Relaxed structures from a DFT study of randomly placed W atoms on Hf sites in HfN (Fm-3m); 2.9 per 100 lattice sites, or 6% of the Hf sites

They can include metastable forms, forms that only their symmetry keeps from distorting, and reference structures, such as a clean host or a free molecule. Many lattices were held, and may come from another functional. Learned potentials proposed many of the starting structures, and made any amorphous part.

A periodic cell (98 Hf, 104 N and 6 W atoms), relaxed in PBEsol with the lattice free:
208
Lattice="6.7319 -8.9626 6.7251 -11.1865 -6.7011 -0.0056 4.4813 -6.7215 -11.2013" pbc="T T T"
N -4.455 -15.651 -8.959
N -2.24 -13.447 -8.969
Hf 0.036 -13.426 -8.957
Hf -2.239 -11.203 -8.957
N -0.011 -11.179 -8.967
Hf 2.226 -11.194 -8.955
N -4.46 -11.129 -8.983
N -2.242 -8.952 -8.958
Hf 0.007 -8.934 -8.95
N 2.254 -8.949 -8.955
Hf 4.507 -8.941 -8.955
N 4.433 -6.727 -8.981
W -4.51 -13.368 -8.946
Hf 2.194 -6.712 -8.944
Hf -4.474 -11.201 -6.752
N -0.036 -17.956 -6.706
W -2.285 -17.816 -6.722
Hf -4.424 -15.689 -6.745
Hf -0.011 -15.662 -6.742
N 2.246 -15.693 -6.705
N -2.219 -15.604 -6.713
N -4.464 -13.449 -6.696
Hf -2.254 -13.406 -6.742
N -0.004 -13.443 -6.703
Hf 2.254 -13.443 -6.715
N 4.501 -13.434 -6.724
Hf 6.732 -13.423 -6.718
N -6.717 -11.178 -6.729
N -2.229 -11.191 -6.721
Hf 0.024 -11.215 -6.729
N 2.261 -11.182 -6.706
Hf 4.472 -11.198 -6.719
N 6.68 -11.2 -6.721
N -4.463 -8.955 -6.728
N -0.001 -8.966 -6.711
N 4.493 -8.955 -6.714
Hf -2.233 -8.949 -6.731
Hf 2.223 -8.93 -6.745
W 0.043 -6.722 -6.721
N 2.29 -6.72 -6.712
Hf 4.528 -6.721 -6.746
Hf 2.223 -4.497 -6.733
Hf 2.232 -20.161 -4.481
N 0.023 -20.138 -4.469
N -2.209 -17.907 -4.474
Hf 0.003 -17.917 -4.504
N 2.241 -17.923 -4.482
Hf 4.497 -17.914 -4.466
N 6.739 -17.913 -4.47
N -4.457 -15.668 -4.497
Hf -2.208 -15.691 -4.494
N 0.005 -15.689 -4.496
Hf 2.227 -15.679 -4.468
N 4.485 -15.675 -4.471
Hf 6.743 -15.665 -4.527
N 8.991 -15.665 -4.472
Hf 0.016 -13.455 -4.45
N -2.214 -13.446 -4.487
N 2.252 -13.425 -4.474
Hf 4.491 -13.438 -4.473
N 6.75 -13.43 -4.471
Hf 8.999 -13.42 -4.524
Hf -6.705 -11.194 -4.479
N -4.465 -11.185 -4.5
Hf -2.223 -11.189 -4.481
N 0.014 -11.191 -4.472
Hf 2.243 -11.169 -4.455
N 4.496 -11.194 -4.474
Hf 6.756 -11.201 -4.498
Hf 4.474 -8.955 -4.471
N -6.711 -8.945 -4.5
Hf -4.468 -8.94 -4.486
N -2.212 -8.943 -4.491
Hf 0.033 -8.934 -4.481
N 2.251 -8.947 -4.515
N -4.458 -6.712 -4.499
Hf -2.208 -6.714 -4.503
N 0.009 -6.725 -4.471
Hf 2.223 -6.734 -4.487
N 4.471 -6.727 -4.49
Hf 0.015 -4.503 -4.497
N 2.244 -4.502 -4.488
Hf -4.452 -13.433 -4.443
N 0.011 -17.947 -2.267
N -2.203 -15.665 -2.254
N 6.735 -15.675 -2.263
N 8.989 -13.431 -2.261
N 6.733 -11.212 -2.256
Hf -2.249 -8.957 -2.251
W 2.209 -9.006 -2.276
N -0.02 -8.942 -2.251
N -2.215 -6.716 -2.256
N 2.258 -6.739 -2.26
Hf -2.251 -4.468 -2.251
N -0.002 -4.484 -2.257
Hf 0.056 -20.198 -2.223
Hf -2.205 -17.89 -2.22
Hf 2.231 -17.852 -2.241
Hf -4.448 -15.67 -2.245
W 0.052 -15.694 -2.247
N 2.306 -15.671 -2.239
Hf 4.549 -15.671 -2.22
Hf 2.241 -13.492 -2.24
Hf 6.736 -13.456 -2.227
N -4.463 -13.43 -2.247
Hf -2.217 -13.441 -2.236
N 0.011 -13.414 -2.234
N 4.489 -13.43 -2.234
N 2.262 -11.251 -2.238
N -6.708 -11.198 -2.248
Hf -4.466 -11.183 -2.243
N -2.202 -11.2 -2.24
Hf 4.48 -11.178 -2.231
Hf 0.054 -11.139 -2.234
Hf -6.696 -8.954 -2.238
N 4.481 -8.955 -2.241
N -8.94 -8.924 -2.242
N -4.461 -8.949 -2.235
N -6.731 -6.711 -2.228
Hf -4.471 -6.713 -2.247
Hf 0.034 -6.727 -2.212
Hf 4.479 -6.732 -2.23
Hf 2.24 -4.464 -2.238
Hf 0.011 -2.263 -2.23
N -2.202 -17.919 -0.006
Hf 0.043 -17.89 -0.03
N -4.453 -15.664 0.013
Hf -2.209 -15.67 -0.006
N 0.012 -15.664 0.016
Hf 2.217 -15.676 -0.015
N 4.498 -15.675 0.003
Hf -4.455 -13.439 -0.044
N -2.211 -13.434 0.016
Hf 0.023 -13.441 -0.019
N 2.264 -13.427 -0.004
Hf 4.508 -13.445 0
N 6.731 -13.426 0
Hf -6.711 -11.183 -0.032
N -4.47 -11.194 0.027
Hf -2.222 -11.193 -0.001
N 0.018 -11.203 -0.008
Hf 2.251 -11.171 -0.017
N 4.487 -11.206 -0.005
Hf 6.73 -11.173 -0.012
Hf 0.035 -8.964 -0.016
Hf 4.49 -8.966 -0.006
Hf -8.951 -8.944 0.014
N -6.715 -8.937 0.019
Hf -4.473 -8.95 0.018
N -2.216 -8.948 0.002
N 2.261 -8.945 -0.004
N -8.95 -6.708 -0.001
Hf -6.732 -6.697 0.004
N -4.482 -6.712 0.001
Hf -2.231 -6.709 -0.007
N 0.008 -6.728 -0.005
Hf 2.249 -6.719 -0.015
N 4.485 -6.723 0.022
N -6.731 -4.469 0.004
Hf -4.474 -4.476 0.004
N -2.229 -4.475 0.001
Hf 0.018 -4.481 -0.011
N 2.25 -4.482 0.021
Hf -2.237 -2.236 0.01
N 0 -2.215 0.005
Hf -2.226 -17.914 2.23
N -2.218 -15.664 2.237
N -4.466 -13.426 2.233
N 0.003 -13.435 2.23
Hf 2.258 -13.446 2.236
N 4.505 -13.442 2.232
N -6.704 -11.18 2.231
N -2.242 -11.195 2.244
Hf 0.018 -11.19 2.236
N 2.259 -11.194 2.229
Hf 4.499 -11.196 2.229
N 6.727 -11.198 2.242
N -4.485 -8.962 2.247
N 0.007 -8.952 2.231
N 4.498 -8.942 2.237
N -2.229 -6.719 2.238
Hf 0.006 -6.712 2.223
N 2.26 -6.713 2.237
N 0.013 -4.459 2.238
Hf 0.022 -15.671 2.275
Hf -4.462 -15.64 2.271
Hf -2.247 -13.42 2.267
Hf -4.492 -11.213 2.293
Hf -6.713 -8.962 2.265
Hf -2.246 -8.962 2.254
Hf 2.261 -8.942 2.278
Hf 4.504 -6.698 2.28
Hf 2.273 -4.508 2.266
N -4.472 -15.715 4.492
Hf -2.254 -15.633 4.462
W -4.376 -13.493 4.488
N -2.162 -13.42 4.496
Hf 0.04 -13.43 4.481
N 2.252 -13.432 4.488
Hf -2.238 -11.21 4.482
N -0.009 -11.191 4.484
Hf 2.245 -11.187 4.481
N 4.497 -11.187 4.482
Hf 0.021 -8.952 4.48
Hf 4.501 -8.962 4.477
N 2.263 -8.94 4.479
N 4.542 -6.664 4.477
Hf -4.437 -15.633 6.706

A periodic cell (98 Hf, 104 N and 6 W atoms), relaxed in PBEsol with the lattice free:
208
Lattice="-11.1854 -0.002 -6.7014 -4.4879 8.965 8.9608 4.4883 8.9605 -8.9561" pbc="T T T"
Hf -4.454 8.924 -13.456
N -6.706 8.96 -13.418
N -8.937 4.517 -11.183
N -6.711 6.71 -11.197
Hf -4.467 6.726 -11.158
Hf -6.709 8.955 -11.165
N -4.468 8.96 -11.196
Hf -2.228 8.955 -11.177
N 0.001 8.952 -11.188
N -6.724 11.197 -11.165
Hf -4.468 11.197 -11.184
N -8.897 13.409 -11.156
Hf -8.938 6.785 -11.144
W -8.986 8.909 -9.064
Hf -8.94 4.442 -8.967
N -6.712 4.486 -8.957
N -4.462 6.722 -8.954
Hf -2.207 6.738 -8.959
N -2.215 8.961 -8.951
N 2.302 8.965 -8.957
N -4.479 11.197 -8.951
N -8.938 6.684 -8.927
Hf -6.719 6.737 -8.943
W 0.055 8.943 -8.921
N -6.726 8.962 -8.941
Hf -4.47 8.964 -8.941
N -8.947 11.16 -8.885
Hf -6.75 11.185 -8.918
Hf -2.214 11.181 -8.942
Hf -8.965 13.447 -8.932
N -6.733 13.428 -8.935
N -8.946 8.983 -6.786
Hf 2.215 8.958 -6.762
N -6.711 2.227 -6.72
Hf -8.952 2.277 -6.678
N -8.947 4.485 -6.724
Hf -6.709 4.487 -6.71
N -4.47 4.48 -6.705
Hf -2.229 4.48 -6.71
N -11.179 6.746 -6.701
Hf -8.949 6.704 -6.706
N -6.716 6.747 -6.709
Hf -4.468 6.72 -6.729
N -2.219 6.722 -6.712
Hf 0.012 6.75 -6.733
N 2.254 6.712 -6.71
Hf -11.144 8.993 -6.715
Hf -6.753 8.997 -6.722
N -4.481 8.961 -6.708
Hf -2.217 8.963 -6.728
N -0.002 8.972 -6.667
N -6.705 11.208 -6.708
Hf -4.441 11.202 -6.716
N -2.223 11.199 -6.701
Hf -0.003 11.193 -6.715
N 2.234 11.199 -6.703
Hf -11.142 13.426 -6.679
Hf -6.74 13.425 -6.703
N -4.482 13.442 -6.699
Hf -2.223 13.439 -6.699
N -8.94 13.509 -6.729
N -6.729 15.66 -6.701
W -8.995 15.8 -6.706
Hf -11.13 17.884 -6.696
W -8.952 11.203 -6.612
N 2.258 8.99 -4.569
Hf -11.192 2.243 -4.463
N -8.943 2.221 -4.465
Hf -6.697 2.236 -4.465
N -4.472 2.236 -4.462
N -11.205 4.475 -4.458
Hf -8.956 4.491 -4.471
N -6.711 4.48 -4.466
Hf -4.466 4.484 -4.462
N -2.214 4.482 -4.473
Hf 0.029 4.45 -4.474
Hf -11.188 6.718 -4.459
Hf -6.711 6.721 -4.474
N -4.479 6.725 -4.479
Hf -2.238 6.734 -4.468
N 0.014 6.707 -4.485
N -8.945 6.753 -4.472
N -11.187 8.968 -4.474
Hf -8.96 8.996 -4.477
N -6.723 8.964 -4.483
Hf -4.473 8.961 -4.468
N -2.209 8.974 -4.479
Hf -11.172 11.204 -4.474
Hf -6.735 11.206 -4.496
N -4.48 11.201 -4.473
Hf -2.219 11.212 -4.464
N 0.01 11.211 -4.464
Hf 2.226 11.197 -4.473
N -11.178 13.442 -4.47
Hf -8.943 13.418 -4.51
N -6.716 13.442 -4.474
Hf -4.495 13.44 -4.473
N -2.209 13.438 -4.47
Hf -11.17 15.682 -4.488
N -8.941 15.658 -4.461
Hf -6.713 15.677 -4.474
N -4.472 15.682 -4.459
Hf 0.046 8.948 -4.421
N -8.952 11.202 -4.401
W 0.073 13.48 -4.446
Hf 0.017 2.239 -2.257
N -6.707 2.235 -2.225
Hf -4.468 2.22 -2.209
N -2.226 2.234 -2.228
Hf -11.173 4.479 -2.217
N -8.961 4.472 -2.221
Hf -6.725 4.482 -2.221
N -4.484 4.465 -2.225
Hf -2.241 4.476 -2.235
N 0.009 4.492 -2.241
N -11.214 6.731 -2.214
Hf -8.955 6.711 -2.235
N -6.712 6.723 -2.231
Hf -4.469 6.713 -2.229
N -2.221 6.724 -2.229
Hf 0.026 6.745 -2.232
N -13.429 8.938 -2.202
Hf -11.208 8.977 -2.229
N -8.962 8.963 -2.232
Hf -6.713 8.958 -2.236
N -4.471 8.962 -2.233
Hf -2.251 8.963 -2.235
N -0.016 8.979 -2.223
N -11.197 11.203 -2.239
Hf -8.938 11.207 -2.211
N -6.718 11.197 -2.243
Hf -4.47 11.217 -2.222
N -2.205 11.203 -2.233
Hf 0.046 11.2 -2.227
Hf -11.201 13.431 -2.235
N -8.958 13.446 -2.242
Hf -6.715 13.447 -2.229
Hf -2.217 13.446 -2.242
N 0.009 13.426 -2.211
N -4.466 13.457 -2.234
N -6.707 15.687 -2.234
Hf -4.467 15.689 -2.217
N -2.221 15.684 -2.234
Hf 0.021 15.657 -2.227
N -4.485 2.246 0.016
Hf -2.264 2.228 0.008
N -0.008 2.225 -0.01
Hf -8.964 4.482 0.024
N -6.707 4.465 0.018
Hf -4.469 4.504 -0.014
N -2.239 4.464 0.02
Hf 0.002 4.491 -0.001
N -13.435 6.708 0.007
Hf -11.213 6.713 0.032
N -8.966 6.723 0.009
Hf -6.72 6.715 0.015
N -4.484 6.727 0.026
Hf -2.236 6.713 0.009
Hf -13.429 8.947 0.023
N -11.206 8.96 0.014
Hf -8.966 8.957 0.021
N -6.716 8.96 0.01
Hf -4.47 8.969 0.009
N -2.216 8.965 0.018
N -13.434 11.185 0.035
Hf -11.215 11.203 -0.006
N -8.963 11.199 0.003
Hf -6.707 11.207 0.009
N -4.475 11.195 0.027
Hf -2.258 11.207 -0.02
N -0.008 11.212 -0.005
Hf -8.958 13.439 0.016
Hf -4.468 13.411 0.009
N -6.71 13.458 0.015
N -2.215 13.458 0.011
N -4.477 15.661 0.005
Hf -2.275 15.706 -0.006
N -0.036 15.656 -0.008
N -4.486 4.46 2.244
N -13.431 9.045 2.244
N -8.977 8.962 2.25
Hf -8.951 11.208 2.246
N -2.22 11.202 2.23
N -4.474 13.463 2.25
Hf -2.263 4.485 2.267
Hf -8.932 6.719 2.256
N -6.712 6.72 2.256
Hf -4.492 6.689 2.273
N -2.252 6.739 2.255
Hf -11.227 8.932 2.258
N -4.476 8.948 2.253
Hf -6.719 8.958 2.255
Hf -2.235 8.987 2.274
N -6.702 11.202 2.255
Hf -4.455 11.209 2.267
Hf -2.233 13.42 2.258
Hf -6.721 6.703 4.487
Hf -2.273 6.656 4.468
N -4.491 6.767 4.502
N -11.202 8.96 4.498
Hf -8.964 8.961 4.462
N -6.704 8.953 4.505
Hf -4.454 9.011 4.483
Hf -6.754 11.197 4.493
N -4.513 11.203 4.486
W -2.271 11.223 4.489
N -4.483 8.95 6.722
Hf -6.737 8.96 6.752

A periodic cell (98 Hf, 104 N and 6 W atoms), relaxed in PBEsol with the lattice free:
208
Lattice="-0.0002 -8.9458 8.9406 -4.4859 8.9787 8.9735 -13.4342 -2.239 -2.2374" pbc="T T T"
N -13.433 -2.236 0.003
Hf -11.2 -2.234 0.003
N -8.96 -2.228 0.012
Hf -6.722 -2.238 0.038
Hf -8.929 -0.002 0.012
Hf -4.499 0.006 0.026
N -13.437 -4.486 2.239
Hf -11.222 -4.471 2.237
N -8.969 -4.465 2.245
Hf -4.526 -2.255 2.234
Hf -13.43 -2.237 2.248
N -11.172 -2.228 2.244
Hf -8.914 -2.239 2.244
N -6.72 -2.184 2.246
N -2.265 -2.247 2.243
Hf -0.006 -2.24 2.237
N -13.43 0.011 2.241
Hf -11.22 0.014 2.236
N -8.974 -0.005 2.235
N -4.492 -0.013 2.245
Hf -2.218 0.01 2.231
W -6.751 0.152 2.211
Hf -8.921 2.204 2.247
Hf -4.511 2.228 2.234
N -2.265 2.243 2.246
N -8.951 -6.69 4.432
Hf -8.93 -4.47 4.449
N -13.421 -6.713 4.473
Hf -11.167 -6.712 4.485
Hf -6.759 -6.676 4.465
Hf -13.435 -4.477 4.475
N -11.179 -4.477 4.491
N -6.71 -4.473 4.519
Hf -4.487 -4.486 4.457
N -2.256 -4.456 4.472
N -13.438 -2.228 4.485
Hf -11.191 -2.241 4.48
N -8.953 -2.239 4.498
Hf -6.721 -2.248 4.451
N -4.479 -2.245 4.471
Hf -2.235 -2.207 4.476
Hf -13.424 0.015 4.483
N -11.18 0.009 4.482
Hf -8.935 0.004 4.464
N -6.724 -0.008 4.469
Hf -4.518 0.001 4.46
N -2.261 0.006 4.47
Hf -6.721 2.239 4.459
N -4.48 2.247 4.47
Hf -2.233 2.238 4.474
Hf -15.68 2.255 4.487
N -13.442 2.25 4.487
Hf -11.194 2.257 4.476
N -8.956 2.259 4.465
N -15.684 4.492 4.492
Hf -13.433 4.489 4.488
N -2.244 4.485 4.485
W -8.943 -6.809 6.65
N -8.956 -9.008 6.739
N -13.417 -8.945 6.691
Hf -11.167 -8.926 6.71
Hf -6.752 -8.925 6.688
Hf -13.469 -6.704 6.712
N -11.201 -6.7 6.708
N -6.697 -6.703 6.708
Hf -4.433 -6.702 6.684
N -2.237 -6.712 6.715
N -8.952 -4.557 6.668
N -13.403 -4.47 6.714
Hf -11.142 -4.478 6.747
N -4.504 -4.476 6.697
Hf -2.236 -4.484 6.691
Hf -8.954 -2.261 6.747
Hf -13.43 -2.227 6.722
N -11.187 -2.241 6.73
N -6.725 -2.241 6.712
Hf -4.487 -2.234 6.71
N -2.242 -2.239 6.708
Hf -15.675 0.009 6.717
N -13.44 0.015 6.724
Hf -11.202 -0.002 6.731
N -8.958 -0.013 6.719
Hf -6.716 0.003 6.747
N -4.479 0.01 6.705
Hf -2.245 0.006 6.722
N -11.192 2.248 6.733
Hf -8.967 2.25 6.72
Hf -4.494 2.25 6.717
N -15.678 2.251 6.726
Hf -13.427 2.258 6.737
N -6.73 2.25 6.706
N -2.241 2.253 6.717
Hf -15.678 4.497 6.725
N -13.444 4.503 6.747
Hf -11.209 4.495 6.699
N -8.966 4.497 6.73
Hf -6.717 4.502 6.725
N -4.477 4.492 6.724
Hf -13.435 6.722 6.745
N -11.196 6.747 6.746
Hf -6.771 -4.475 6.754
Hf -8.961 6.737 6.755
Hf -13.437 -8.931 8.934
N -11.177 -8.925 8.944
N -6.716 -8.945 8.924
N -2.258 -8.946 8.934
Hf -0.016 -8.948 8.937
N -13.4 -6.695 8.947
Hf -11.136 -6.684 8.922
N -8.951 -6.659 8.915
N -4.508 -6.702 8.927
N -6.714 -4.483 8.947
Hf -4.448 -4.463 8.945
N -2.243 -4.469 8.936
W -8.964 -4.384 8.854
Hf -2.237 -2.216 8.946
Hf -6.723 2.261 8.943
Hf -6.768 -6.721 8.956
Hf -2.241 -6.713 8.971
Hf -13.464 -4.463 8.955
N -11.202 -4.468 8.96
Hf -11.144 -2.257 8.968
Hf -15.677 -2.208 8.963
N -13.405 -2.226 8.959
N -8.961 -2.197 9.049
Hf -6.775 -2.245 8.961
N -4.507 -2.223 8.955
N -15.693 0.02 8.961
Hf -13.44 0.014 8.967
N -11.195 0.016 8.975
Hf -8.961 0.026 8.965
N -6.727 0.004 8.976
Hf -4.487 0.02 8.955
N -2.244 0.017 8.959
N -8.966 2.249 8.981
Hf -15.694 2.251 8.976
N -13.439 2.266 8.975
Hf -11.202 2.285 8.978
N -4.482 2.253 8.973
N -15.668 4.498 8.972
Hf -13.415 4.509 8.995
N -11.199 4.511 8.982
Hf -8.984 4.492 8.981
N -6.74 4.501 8.987
Hf -4.492 4.492 8.968
N -8.968 6.74 8.973
Hf -6.728 6.744 8.983
N -4.483 6.736 8.968
N -8.963 -4.424 11.14
Hf -13.433 -6.692 11.184
N -11.168 -6.678 11.168
N -6.722 -6.597 11.17
Hf -15.664 -4.455 11.201
N -13.405 -4.453 11.189
N -4.506 -4.466 11.183
Hf -2.235 -4.461 11.182
Hf -11.148 -4.424 11.177
Hf -6.784 -4.408 11.153
N -15.694 -2.214 11.201
Hf -13.471 -2.216 11.189
N -11.186 -2.213 11.196
N -6.687 -2.213 11.185
Hf -4.451 -2.219 11.193
N -2.246 -2.216 11.194
Hf -15.648 0.019 11.205
N -13.419 0.039 11.217
Hf -11.185 -0.02 11.214
Hf -6.757 0.004 11.209
N -4.505 0.024 11.196
N -8.972 0.085 11.19
N -11.193 2.22 11.212
N -6.733 2.243 11.192
N -15.675 2.265 11.22
Hf -13.425 2.287 11.182
Hf -8.961 2.308 11.229
Hf -4.502 2.266 11.227
N -8.948 4.505 11.206
Hf -6.702 4.475 11.237
N -4.494 4.499 11.204
W -8.916 -2.133 11.296
W -11.199 4.44 11.258
N -11.189 -4.452 13.41
N -6.727 -4.454 13.403
Hf -8.961 -4.436 13.434
Hf -4.488 -4.447 13.423
Hf -15.675 -2.205 13.439
N -13.428 -2.206 13.437
Hf -11.188 -2.223 13.427
Hf -6.764 -2.227 13.404
N -4.503 -2.202 13.43
N -15.696 0.032 13.442
N -11.189 0.044 13.446
Hf -8.937 0.025 13.417
N -6.716 0.02 13.431
Hf -4.497 0.046 13.436
N -9.015 2.26 13.441
W -6.774 2.275 13.434
N -4.493 2.265 13.445
Hf -4.503 4.484 13.443
N -8.975 -2.21 13.498
Hf -13.448 0.048 13.471
N -15.686 -2.198 15.678
N -6.728 -2.199 15.658
Hf -4.493 -2.21 15.671
N -8.987 0.037 15.677
Hf -6.727 0.047 15.658
N -4.484 0.031 15.673
Hf -4.509 2.272 15.665
